Relaxed surfaces of Sr2TiO4 (I4/mmm)

Miller indices refer to the conventional cell with roughly a = 3.9 Å, c = 12.6 Å. A slab's termination, or an adsorbate's site, needn't be the most stable one. Unless it was free, the lattice is the bulk crystal's, which may come from another functional.

A (001) slab with CO added as an adsorbate (1 C, 33 O, 16 Sr and 8 Ti atoms), relaxed in r2SCAN with the first 28 atoms held:
58
Lattice="7.7772 0 0 0 7.7772 0 0 0 25.6664" pbc="T T F"
O 0 0 6.467
O 3.889 0 6.467
O 0 3.889 6.467
O 3.889 3.889 6.467
Sr 1.944 1.944 6.637
Sr 5.833 1.944 6.637
Sr 1.944 5.833 6.637
Sr 5.833 5.833 6.637
Ti 0 0 8.409
O 1.944 0 8.42
Ti 3.889 0 8.409
O 5.833 0 8.42
O 0 1.944 8.42
O 3.889 1.944 8.42
Ti 0 3.889 8.409
O 1.944 3.889 8.42
Ti 3.889 3.889 8.409
O 5.833 3.889 8.42
O 0 5.833 8.42
O 3.889 5.833 8.42
Sr 1.944 1.944 10.278
Sr 5.833 1.944 10.278
Sr 1.944 5.833 10.278
Sr 5.833 5.833 10.278
O 0 0 10.422
O 3.889 0 10.422
O 0 3.889 10.422
O 3.889 3.889 10.422
O 1.877 2.049 12.718
O 5.82 5.845 12.729
O 5.885 1.924 12.752
O 1.951 5.749 12.751
Sr 3.933 3.949 12.908
Sr 7.733 3.934 12.906
Sr 3.957 7.712 12.907
Sr 7.707 7.729 12.908
Ti 1.953 1.936 14.53
O 1.93 0.03 14.639
O 3.852 1.941 14.683
O 5.835 3.891 14.735
O 7.766 5.816 14.739
Ti 5.837 1.956 14.811
Ti 1.938 5.829 14.806
O 3.89 5.827 14.754
Ti 5.838 5.829 14.809
O 5.839 7.768 14.765
O 0.041 1.942 14.879
O 1.941 3.838 14.929
Sr 0.07 0.076 16.647
Sr 3.987 7.68 16.59
O 5.704 1.962 16.666
Sr 3.836 3.839 16.666
Sr 7.659 4.022 16.684
O 5.826 5.815 16.723
O 1.926 5.999 16.653
O 2.282 1.535 17.042
C 1.431 2.171 17.846
O 1.853 3.288 18.283

A (001) slab with CO added as an adsorbate (1 C, 33 O, 16 Sr and 8 Ti atoms), relaxed in r2SCAN with the first 28 atoms held:
58
Lattice="7.7772 0 0 0 7.7772 0 0 0 25.6664" pbc="T T F"
O 0 0 6.467
O 3.889 0 6.467
O 0 3.889 6.467
O 3.889 3.889 6.467
Sr 1.944 1.944 6.637
Sr 5.833 1.944 6.637
Sr 1.944 5.833 6.637
Sr 5.833 5.833 6.637
Ti 0 0 8.409
O 1.944 0 8.42
Ti 3.889 0 8.409
O 5.833 0 8.42
O 0 1.944 8.42
O 3.889 1.944 8.42
Ti 0 3.889 8.409
O 1.944 3.889 8.42
Ti 3.889 3.889 8.409
O 5.833 3.889 8.42
O 0 5.833 8.42
O 3.889 5.833 8.42
Sr 1.944 1.944 10.278
Sr 5.833 1.944 10.278
Sr 1.944 5.833 10.278
Sr 5.833 5.833 10.278
O 0 0 10.422
O 3.889 0 10.422
O 0 3.889 10.422
O 3.889 3.889 10.422
O 5.845 1.944 12.744
O 1.948 5.837 12.743
O 5.829 5.837 12.738
O 1.932 1.941 12.752
Sr 3.905 3.906 12.893
Sr 7.755 3.902 12.892
Sr 3.905 7.759 12.892
Sr 7.756 7.763 12.895
Ti 1.939 1.943 14.702
O 3.882 1.938 14.735
O 1.948 3.884 14.741
O 5.826 3.891 14.743
O 3.888 5.839 14.749
O 7.775 5.823 14.742
O 1.938 0.005 14.754
O 5.834 0 14.752
Ti 5.83 1.943 14.771
O 0.005 1.951 14.77
Ti 1.942 5.831 14.761
Ti 5.83 5.832 14.779
Sr 3.879 0.008 16.538
Sr 0.001 3.9 16.543
Sr 3.876 3.878 16.546
Sr 0.006 7.768 16.569
O 1.985 1.967 16.732
O 5.809 1.958 16.691
O 1.943 5.824 16.688
O 5.838 5.828 16.7
C 1.067 1.527 18.737
O 1.398 2.386 19.415

A (001) slab (32 O, 16 Sr and 8 Ti atoms), relaxed in r2SCAN with the first 28 atoms held:
56
Lattice="7.7772 0 0 0 7.7772 0 0 0 25.6664" pbc="T T F"
O 0 0 6.467
O 3.889 0 6.467
O 0 3.889 6.467
O 3.889 3.889 6.467
Sr 1.944 1.944 6.637
Sr 5.833 1.944 6.637
Sr 1.944 5.833 6.637
Sr 5.833 5.833 6.637
Ti 0 0 8.409
O 1.944 0 8.42
Ti 3.889 0 8.409
O 5.833 0 8.42
O 0 1.944 8.42
O 3.889 1.944 8.42
Ti 0 3.889 8.409
O 1.944 3.889 8.42
Ti 3.889 3.889 8.409
O 5.833 3.889 8.42
O 0 5.833 8.42
O 3.889 5.833 8.42
Sr 1.944 1.944 10.278
Sr 5.833 1.944 10.278
Sr 1.944 5.833 10.278
Sr 5.833 5.833 10.278
O 0 0 10.422
O 3.889 0 10.422
O 0 3.889 10.422
O 3.889 3.889 10.422
O 1.941 1.934 12.747
O 5.828 1.95 12.746
O 1.941 5.836 12.746
O 5.835 5.827 12.745
Sr 0.006 0.001 12.889
Sr 3.886 0.002 12.89
Sr 3.895 3.889 12.891
Sr 7.774 3.892 12.89
O 5.828 0 14.744
O 3.887 1.949 14.748
O 7.775 1.94 14.748
O 1.941 3.887 14.744
O 0 5.836 14.749
O 3.889 5.828 14.748
Ti 1.945 1.948 14.758
Ti 5.835 1.946 14.758
O 5.837 3.889 14.752
Ti 1.946 5.836 14.758
Ti 5.834 5.836 14.758
O 1.95 7.775 14.752
Sr 0.002 0.004 16.533
Sr 3.892 0.005 16.531
Sr 0.003 3.894 16.532
Sr 3.889 3.889 16.53
O 1.939 1.942 16.701
O 5.828 1.939 16.701
O 1.941 5.825 16.701
O 5.832 5.836 16.701

A (001) slab (32 O, 16 Sr and 8 Ti atoms), relaxed in HSE06+D4 with the first 28 atoms held:
56
Lattice="7.7772 0 0 0 7.7772 0 0 0 25.6664" pbc="T T F"
O 0 0 6.467
O 3.889 0 6.467
O 0 3.889 6.467
O 3.889 3.889 6.467
Sr 1.944 1.944 6.637
Sr 5.833 1.944 6.637
Sr 1.944 5.833 6.637
Sr 5.833 5.833 6.637
Ti 0 0 8.409
O 1.944 0 8.42
Ti 3.889 0 8.409
O 5.833 0 8.42
O 0 1.944 8.42
O 3.889 1.944 8.42
Ti 0 3.889 8.409
O 1.944 3.889 8.42
Ti 3.889 3.889 8.409
O 5.833 3.889 8.42
O 0 5.833 8.42
O 3.889 5.833 8.42
Sr 1.944 1.944 10.278
Sr 5.833 1.944 10.278
Sr 1.944 5.833 10.278
Sr 5.833 5.833 10.278
O 0 0 10.422
O 3.889 0 10.422
O 0 3.889 10.422
O 3.889 3.889 10.422
O 1.944 1.944 12.71
O 5.833 1.944 12.71
O 1.944 5.833 12.71
O 5.833 5.833 12.71
Sr 0 0 12.852
Sr 3.889 0 12.852
Sr 0 3.889 12.852
Sr 3.889 3.889 12.852
O 1.944 0 14.685
O 5.833 0 14.685
O 0 1.944 14.685
Ti 1.944 1.944 14.696
O 3.889 1.944 14.685
Ti 5.833 1.944 14.696
O 1.944 3.889 14.685
O 5.833 3.889 14.685
O 0 5.833 14.685
Ti 1.944 5.833 14.696
O 3.889 5.833 14.685
Ti 5.833 5.833 14.696
Sr 0 0 16.446
Sr 3.889 0 16.446
Sr 0 3.889 16.446
Sr 3.889 3.889 16.446
O 1.944 1.944 16.616
O 5.833 1.944 16.616
O 1.944 5.833 16.616
O 5.833 5.833 16.616

A (001) slab with CO added as an adsorbate (1 C, 33 O, 16 Sr and 8 Ti atoms), relaxed in HSE06+D4 with the first 28 atoms held:
58
Lattice="7.7772 0 0 0 7.7772 0 0 0 25.6664" pbc="T T F"
O 0 0 6.467
O 3.889 0 6.467
O 0 3.889 6.467
O 3.889 3.889 6.467
Sr 1.944 1.944 6.637
Sr 5.833 1.944 6.637
Sr 1.944 5.833 6.637
Sr 5.833 5.833 6.637
Ti 0 0 8.409
O 1.944 0 8.42
Ti 3.889 0 8.409
O 5.833 0 8.42
O 0 1.944 8.42
O 3.889 1.944 8.42
Ti 0 3.889 8.409
O 1.944 3.889 8.42
Ti 3.889 3.889 8.409
O 5.833 3.889 8.42
O 0 5.833 8.42
O 3.889 5.833 8.42
Sr 1.944 1.944 10.278
Sr 5.833 1.944 10.278
Sr 1.944 5.833 10.278
Sr 5.833 5.833 10.278
O 0 0 10.422
O 3.889 0 10.422
O 0 3.889 10.422
O 3.889 3.889 10.422
O 5.739 1.936 12.724
O 2.068 2.019 12.692
O 1.918 5.771 12.725
O 5.857 5.842 12.703
Sr 3.937 3.932 12.874
Sr 7.729 3.964 12.877
Sr 3.956 7.738 12.877
Sr 7.71 7.701 12.877
Ti 1.939 1.939 14.48
O 1.941 0.036 14.621
O 0.037 1.962 14.57
O 5.816 3.898 14.693
O 3.895 5.831 14.671
O 7.771 5.822 14.723
O 5.835 7.772 14.698
Ti 5.831 1.952 14.751
O 1.949 3.844 14.829
Ti 1.955 5.833 14.751
Ti 5.826 5.829 14.756
O 3.842 1.94 14.881
Sr 7.678 7.677 16.521
Sr 3.84 0.051 16.594
O 6.023 1.948 16.576
Sr 0.072 3.809 16.571
Sr 4.003 4.023 16.61
O 5.806 5.844 16.649
O 1.984 5.962 16.591
O 1.537 1.594 16.96
C 2.163 2.45 17.748
O 3.28 2.047 18.185
